Relaxed point defects in CuGa5O8 (F-43m)

Each is one defect in a periodic cell, named by the atoms that it adds and removes. Nearby atoms may have rearranged, and its site needn't be the most stable one. Unless it was free, the lattice is the bulk crystal's, which may come from another functional.

One interstitial Pt atom (Cu8Ga40O64Pt, net moment 0.1 μB), relaxed in r2SCAN with the lattice free:
113
Lattice="-8.4341 -0.0049 8.3379 0 8.333 8.333 16.8439 16.7099 -16.7099" pbc="T T T"
Ga 15.767 17.77 -13.612
Cu 12.596 16.647 -12.488
O 11.947 13.411 -11.701
Ga 11.564 15.145 -10.986
Ga 14.725 18.787 -10.475
Ga 11.569 17.805 -9.418
Ga 15.548 21.864 -9.372
O 11.947 15.859 -9.253
O 9.183 13.281 -9.122
Cu 12.564 20.779 -8.288
O 11.656 17.676 -7.394
O 9.352 11.507 -7.348
Ga 9.479 13.578 -7.277
O 9.594 15.546 -7.236
Ga 10.552 18.777 -6.286
Ga 14.725 22.967 -6.295
O 9.587 13.684 -5.355
Ga 7.3 9.425 -5.267
O 7.218 11.366 -5.338
Ga 9.522 15.637 -5.299
Ga 11.569 21.91 -5.313
O 5.238 13.494 -5.217
O 7.437 15.727 -5.173
O 9.409 17.671 -5.179
O 11.656 19.885 -5.185
O 5.234 11.505 -3.21
Ga 5.455 13.484 -3.162
O 9.422 15.733 -3.242
O 7.437 17.665 -3.235
Ga 3.124 11.494 -3.089
O 7.342 13.679 -3.051
Ga 7.389 15.628 -3.137
Ga 9.522 17.791 -3.145
O 9.594 19.727 -3.055
O 3.042 9.548 -3.012
O 5.379 15.51 -3.019
Pt 9.399 22.991 -2.167
Ga 6.287 10.434 -2.055
O 5.461 13.676 -1.184
O 7.342 15.542 -1.187
O 9.587 17.847 -1.192
Ga 1.082 3.086 -1.06
Ga 3.114 9.465 -1.063
O 3.02 11.404 -1.146
Ga 9.479 19.769 -1.086
O 0.988 5.14 -0.981
O 3.178 7.387 -0.981
O 5.152 9.324 -0.961
Ga 5.455 15.654 -0.992
O 5.238 17.708 -1.003
O 7.342 19.856 -1.004
Cu 0.021 8.418 0.027
Cu 4.308 12.527 -0.036
O 0.988 3.18 0.978
O -0.974 5.123 0.97
O 3.211 9.323 0.97
Ga 3.124 15.581 0.998
O 5.234 15.701 0.986
O 7.342 21.828 0.968
O -1.156 1.11 1.144
Ga -1.073 3.071 1.087
Ga 1.082 5.218 1.072
O 1.151 7.18 1.116
Ga 3.108 7.287 1.06
O 3.02 13.637 1.088
Ga 5.272 17.758 1.056
O 7.218 17.83 1.125
O 5.36 19.695 1.129
Ga 7.317 19.771 1.054
Ga 2.057 10.438 2.053
Ga 6.287 14.546 2.058
O 3.042 15.504 2.943
O -1.156 3.014 3.048
Ga 1.014 7.288 3.012
Ga 3.114 13.555 3.026
O 5.341 17.829 2.995
O -3.064 1.107 3.051
Ga -3.126 3.078 3.111
O -1.102 7.359 3.13
O 0.919 9.379 3.113
Ga 5.272 19.769 3.066
O 3.211 11.522 3.168
O 5.152 13.452 3.167
Cu 0.021 12.464 4.074
Cu 4.048 16.729 4.095
Cu 0.007 4.314 4.295
O 0.706 7.652 4.839
O -3.279 3.169 5.124
O -1.102 9.361 5.133
O 3.178 13.473 5.105
Ga -3.255 5.24 5.232
Ga -1.297 7.332 5.16
Ga 1.014 9.479 5.204
Ga 3.108 11.432 5.204
O -1.345 5.317 5.331
O -3.202 7.201 5.291
O 1.151 11.376 5.311
Ga 2.08 14.604 6.22
O -7.254 1.15 7.178
O -5.398 3.017 7.157
O -3.208 5.301 7.19
O -1.345 7.16 7.174
Ga -3.255 7.26 7.251
Ga -1.04 13.567 7.257
O -0.974 11.522 7.369
Cu 0.006 8.196 8.178
O -3.279 7.367 9.323
Ga -3.126 9.381 9.414
O -5.398 5.334 9.475
O -3.034 11.322 9.502
O -7.254 5.313 11.341
O -5.414 7.185 11.35
O -5.414 9.474 13.639
